Relaxed structures from a DFT study of Ti on Ge's site at the I3 (T2) stacking fault on (0001) in Ge (P63/mmc)

They can include metastable forms, forms that only their symmetry keeps from distorting, and reference structures, such as a clean host or a free molecule. Many lattices were held, and may come from another functional. Learned potentials proposed many of the starting structures, and made any amorphous part.

A periodic cell with the fault and a point defect at one site (191 Ge and 1 Ti atoms), relaxed in r2SCAN:
192
Lattice="11.9986 -6.9274 0 0 13.8548 0 0 0 26.3789" pbc="T T T"
Ge 6.002 -3.465 0.02
Ge 9.999 -3.463 0.021
Ge 4.024 -0.013 0.004
Ge 8.002 0 0.021
Ge 2 3.492 0.004
Ge 5.999 3.464 0.021
Ge 9.997 3.462 0.021
Ge -0.001 6.931 0.02
Ge 4 6.931 0.021
Ge 7.996 6.927 0.021
Ge 11.974 6.914 0.004
Ge 2 10.392 0.021
Ge 10.003 -3.464 2.494
Ge 4.049 -0.028 2.462
Ge 8.014 -0.005 2.492
Ge 11.993 0.017 2.491
Ge 2 3.521 2.462
Ge 5.997 3.463 2.494
Ge 9.987 3.452 2.492
Ge 4.002 6.943 2.492
Ge 7.983 6.924 2.492
Ge 11.945 6.897 2.462
Ge 2.001 10.396 2.494
Ge 6.011 10.378 2.491
Ge 8.002 -2.311 3.325
Ge 11.993 -2.287 3.325
Ge 6.019 1.15 3.325
Ti 1.996 1.153 3.328
Ge 9.998 1.155 3.332
Ge 4.005 4.638 3.325
Ge 7.997 4.618 3.326
Ge 11.983 4.603 3.326
Ge 1.999 8.086 3.325
Ge 5.998 8.082 3.332
Ge 9.977 8.077 3.326
Ge 4.016 11.531 3.325
Ge 4.003 -2.305 5.798
Ge 8 -2.309 5.797
Ge 2 1.156 5.837
Ge 5.998 1.151 5.798
Ge 9.999 1.155 5.799
Ge 0.005 4.62 5.798
Ge 3.995 4.62 5.798
Ge 7.998 4.618 5.797
Ge 11.995 4.622 5.798
Ge 2 8.084 5.796
Ge 5.999 8.083 5.799
Ge 10 8.078 5.799
Ge 6.001 -3.462 6.629
Ge 10.002 -3.464 6.624
Ge 8 0 6.629
Ge 5.998 3.464 6.624
Ge 9.999 3.465 6.63
Ge 0.002 6.929 6.629
Ge 4 6.929 6.629
Ge 8 6.928 6.63
Ge 2.001 10.394 6.624
Ge 4.008 -0.003 6.654
Ge 2.001 3.473 6.654
Ge 11.993 6.925 6.654
Ge 6 -3.464 9.104
Ge 9.999 -3.464 9.101
Ge 4.008 -0.005 9.124
Ge 8 0 9.104
Ge 2 3.475 9.124
Ge 5.998 3.464 9.101
Ge 9.998 3.463 9.104
Ge 0 6.929 9.103
Ge 4 6.929 9.104
Ge 7.998 6.927 9.104
Ge 11.99 6.923 9.124
Ge 2 10.392 9.101
Ge 9.993 -5.77 9.937
Ge 7.999 -2.31 9.929
Ge 11.992 -2.306 9.937
Ge 1.999 1.155 9.931
Ge 6.004 1.157 9.937
Ge 9.998 1.155 9.931
Ge 4.004 4.622 9.937
Ge 7.997 4.618 9.93
Ge 11.997 4.612 9.937
Ge 1.999 8.083 9.929
Ge 5.999 8.082 9.931
Ge 3.999 11.539 9.937
Ge 9.997 -5.77 12.388
Ge 8 -2.308 12.382
Ge 11.996 -2.308 12.388
Ge 2.001 1.155 12.383
Ge 6.002 1.158 12.388
Ge 10 1.155 12.384
Ge 4.004 4.62 12.388
Ge 8 4.619 12.382
Ge 2 8.083 12.382
Ge 6 8.083 12.384
Ge 0.002 11.543 12.388
Ge 3.999 11.543 12.387
Ge 7.997 -4.617 13.213
Ge 2 -1.154 13.211
Ge 5.999 -1.154 13.208
Ge 9.996 -1.153 13.213
Ge 0 2.309 13.211
Ge 3.999 2.309 13.212
Ge 8.001 2.311 13.213
Ge 2 5.773 13.208
Ge 6.001 5.774 13.213
Ge 9.999 5.773 13.208
Ge 0 9.234 13.213
Ge 3.999 9.234 13.213
Ge 7.999 -4.617 15.688
Ge 2 -1.154 15.687
Ge 5.999 -1.154 15.685
Ge 9.998 -1.154 15.688
Ge 0 2.31 15.688
Ge 4 2.31 15.688
Ge 8 2.31 15.688
Ge 2 5.773 15.685
Ge 6 5.774 15.688
Ge 9.999 5.773 15.685
Ge 0 9.236 15.688
Ge 3.999 9.236 15.688
Ge 10 -5.773 16.513
Ge 4.001 -2.308 16.513
Ge 7.999 -2.308 16.513
Ge 2 1.155 16.514
Ge 6 1.155 16.513
Ge 10 1.155 16.513
Ge 0.001 4.62 16.513
Ge 4 4.62 16.513
Ge 8.001 4.62 16.513
Ge 2.001 8.081 16.513
Ge 6 8.083 16.513
Ge 0 11.547 16.513
Ge 4 -2.309 18.965
Ge 7.997 -2.309 18.964
Ge 1.999 1.154 18.966
Ge 5.998 1.153 18.965
Ge 9.998 1.154 18.964
Ge 0 4.618 18.965
Ge 3.998 4.618 18.965
Ge 7.999 4.619 18.964
Ge 11.997 4.619 18.965
Ge 1.999 8.08 18.964
Ge 5.998 8.082 18.964
Ge 9.998 8.081 18.965
Ge 6 -3.464 19.791
Ge 9.998 -3.463 19.787
Ge 0.001 0.001 19.794
Ge 3.999 0.001 19.794
Ge 8 0 19.79
Ge 2 3.463 19.794
Ge 6 3.464 19.788
Ge 9.998 3.463 19.79
Ge 0 6.929 19.79
Ge 4 6.929 19.79
Ge 7.998 6.927 19.79
Ge 2 10.391 19.787
Ge 6.002 -3.465 22.263
Ge 9.997 -3.461 22.259
Ge 0.002 0.002 22.269
Ge 3.998 0.002 22.268
Ge 8.002 0 22.263
Ge 2 3.462 22.268
Ge 6.003 3.466 22.26
Ge 9.998 3.463 22.263
Ge 0 6.93 22.263
Ge 4.001 6.93 22.263
Ge 7.998 6.928 22.263
Ge 2.001 10.389 22.259
Ge 9.995 -5.77 23.089
Ge 7.998 -2.308 23.096
Ge 11.995 -2.307 23.089
Ge 1.999 1.154 23.112
Ge 6.002 1.157 23.089
Ge 9.998 1.155 23.096
Ge 4.003 4.62 23.089
Ge 8 4.619 23.096
Ge 1.999 8.081 23.096
Ge 5.999 8.082 23.096
Ge 0 11.542 23.089
Ge 3.999 11.542 23.089
Ge 7.999 -2.309 25.568
Ge 11.989 -2.303 25.557
Ge 1.999 1.154 25.589
Ge 6.008 1.159 25.557
Ge 9.998 1.155 25.568
Ge 4.007 4.625 25.557
Ge 7.998 4.618 25.568
Ge 11.997 4.607 25.557
Ge 1.999 8.082 25.568
Ge 5.999 8.082 25.568
Ge 9.988 8.086 25.557
Ge 4 11.535 25.557

A periodic cell with the fault and a point defect at one site (191 Ge and 1 Ti atoms), relaxed in r2SCAN:
192
Lattice="11.9986 -6.9274 0 0 13.8548 0 0 0 26.3789" pbc="T T T"
Ge 5.996 -3.46 0.023
Ge 9.983 -3.447 0.022
Ti 0.005 0.003 0.019
Ge 4.022 0.006 0.023
Ge 8 0.001 0.03
Ge 9.993 3.444 0.023
Ge 2.015 3.481 0.023
Ge 6.001 3.465 0.023
Ge 0.001 6.924 0.023
Ge 4.001 6.929 0.029
Ge 7.979 6.933 0.022
Ge 2.005 10.37 0.022
Ge 5.998 -3.462 2.494
Ge 9.996 -3.466 2.495
Ge -0.001 0 2.528
Ge 3.998 0.005 2.496
Ge 7.999 0.001 2.497
Ge 2.003 3.461 2.496
Ge 6 3.465 2.495
Ge 10.003 3.463 2.495
Ge 0 6.927 2.494
Ge 3.999 6.928 2.496
Ge 8 6.932 2.495
Ge 1.995 10.391 2.495
Ge 9.991 -5.769 3.35
Ge 3.996 -2.308 3.322
Ge 7.997 -2.31 3.326
Ge 2.004 1.158 3.35
Ge 5.998 1.156 3.327
Ge 9.998 1.154 3.326
Ge -0.001 4.616 3.322
Ge 3.999 4.618 3.327
Ge 8 4.62 3.322
Ge 1.998 8.082 3.326
Ge 5.998 8.083 3.326
Ge -0.001 11.538 3.35
Ge 9.99 -5.767 5.817
Ge 3.998 -2.308 5.796
Ge 7.997 -2.308 5.798
Ge 2.007 1.16 5.817
Ge 6 1.156 5.799
Ge 9.998 1.154 5.798
Ge -0.001 4.618 5.796
Ge 4 4.619 5.799
Ge 8 4.62 5.796
Ge 1.999 8.081 5.798
Ge 5.997 8.083 5.798
Ge 0 11.536 5.817
Ge 5.998 -3.462 6.628
Ge 9.998 -3.457 6.636
Ge 0 0.001 6.631
Ge 4.005 -0.001 6.636
Ge 7.999 0.001 6.63
Ge 2.001 3.471 6.636
Ge 6.001 3.466 6.628
Ge 9.994 3.461 6.636
Ge 0 6.927 6.628
Ge 4 6.928 6.63
Ge 7.994 6.926 6.636
Ge 2.005 10.388 6.636
Ge 5.998 -3.463 9.102
Ge 9.999 -3.461 9.108
Ge -0.001 0 9.104
Ge 4.001 -0.001 9.108
Ge 7.999 0.001 9.103
Ge 1.999 3.467 9.108
Ge 5.999 3.464 9.103
Ge 9.996 3.463 9.108
Ge -0.001 6.927 9.103
Ge 3.999 6.928 9.103
Ge 7.997 6.926 9.108
Ge 2.002 10.391 9.108
Ge 9.997 -5.773 9.93
Ge 3.999 -2.31 9.934
Ge 7.996 -2.309 9.93
Ge 11.997 -2.308 9.934
Ge 1.999 1.155 9.93
Ge 5.999 1.155 9.931
Ge 9.998 1.153 9.931
Ge 3.999 4.619 9.931
Ge 7.997 4.618 9.934
Ge 11.997 4.618 9.93
Ge 1.998 8.081 9.931
Ge 5.997 8.083 9.93
Ge 9.999 -5.772 12.382
Ge 4 -2.309 12.385
Ge 7.999 -2.309 12.382
Ge 2 1.155 12.382
Ge 6 1.156 12.382
Ge 10 1.155 12.382
Ge 0 4.62 12.385
Ge 4.001 4.619 12.382
Ge 7.999 4.619 12.385
Ge 1.999 8.082 12.382
Ge 6 8.084 12.382
Ge 0 11.546 12.382
Ge 7.999 -4.618 13.209
Ge 1.999 -1.154 13.209
Ge 5.999 -1.153 13.209
Ge 9.997 -1.154 13.209
Ge -0.001 2.309 13.209
Ge 3.999 2.309 13.21
Ge 7.999 2.309 13.209
Ge 2 5.773 13.209
Ge 5.998 5.774 13.209
Ge 9.998 5.773 13.209
Ge -0.001 9.237 13.21
Ge 3.998 9.236 13.209
Ge 7.999 -4.618 15.686
Ge 1.999 -1.154 15.686
Ge 5.999 -1.153 15.684
Ge 9.997 -1.155 15.684
Ge 0 2.309 15.686
Ge 3.999 2.309 15.686
Ge 8 2.309 15.684
Ge 2.001 5.773 15.684
Ge 5.999 5.775 15.684
Ge 9.999 5.774 15.686
Ge -0.001 9.237 15.686
Ge 3.998 9.236 15.684
Ge 10 -5.772 16.514
Ge 4 -2.309 16.508
Ge 7.998 -2.308 16.511
Ge 2 1.155 16.514
Ge 6.001 1.156 16.511
Ge 9.999 1.154 16.511
Ge 0 4.62 16.508
Ge 4.001 4.62 16.511
Ge 7.999 4.619 16.508
Ge 2 8.081 16.511
Ge 5.999 8.084 16.511
Ge 0 11.547 16.514
Ge 10.001 -5.774 18.967
Ge 4.001 -2.311 18.959
Ge 7.996 -2.307 18.962
Ge 11.997 -2.306 18.959
Ge 1.997 1.153 18.967
Ge 6.001 1.156 18.962
Ge 9.998 1.152 18.962
Ge 4.001 4.62 18.962
Ge 7.995 4.617 18.959
Ge 1.999 8.079 18.962
Ge 5.996 8.083 18.962
Ge -0.001 11.548 18.967
Ge 6 -3.464 19.791
Ge 9.998 -3.46 19.783
Ge 0 0 19.807
Ge 4.003 -0.002 19.783
Ge 7.999 0.001 19.792
Ge 2 3.468 19.783
Ge 5.998 3.464 19.791
Ge 9.995 3.462 19.783
Ge 0 6.929 19.791
Ge 4 6.928 19.792
Ge 7.996 6.926 19.783
Ge 2.003 10.389 19.783
Ge 6 -3.462 22.265
Ge 9.999 -3.452 22.254
Ge 0.001 0.001 22.286
Ge 4.01 -0.003 22.254
Ge 8 0.001 22.266
Ge 2.002 3.476 22.254
Ge 6.001 3.465 22.265
Ge 9.991 3.459 22.255
Ge 0.001 6.928 22.265
Ge 4 6.929 22.266
Ge 7.99 6.924 22.254
Ge 2.01 10.386 22.254
Ge 9.975 -5.758 23.081
Ge 3.999 -2.308 23.097
Ge 7.997 -2.307 23.097
Ge 2.024 1.169 23.08
Ge 6.002 1.156 23.097
Ge 9.998 1.152 23.098
Ge 0 4.619 23.098
Ge 4.002 4.621 23.097
Ge 7.999 4.619 23.097
Ge 2 8.08 23.097
Ge 5.997 8.084 23.097
Ge 0 11.518 23.08
Ge 9.948 -5.743 25.539
Ge 2.056 1.188 25.538
Ge -0.001 11.488 25.538
Ge 3.996 -2.307 25.57
Ge 7.987 -2.295 25.568
Ge 9.996 1.14 25.569
Ge 6.016 1.159 25.568
Ge -0.001 4.615 25.57
Ge 4.012 4.631 25.568
Ge 8.001 4.62 25.57
Ge 2.005 8.066 25.568
Ge 5.985 8.088 25.568
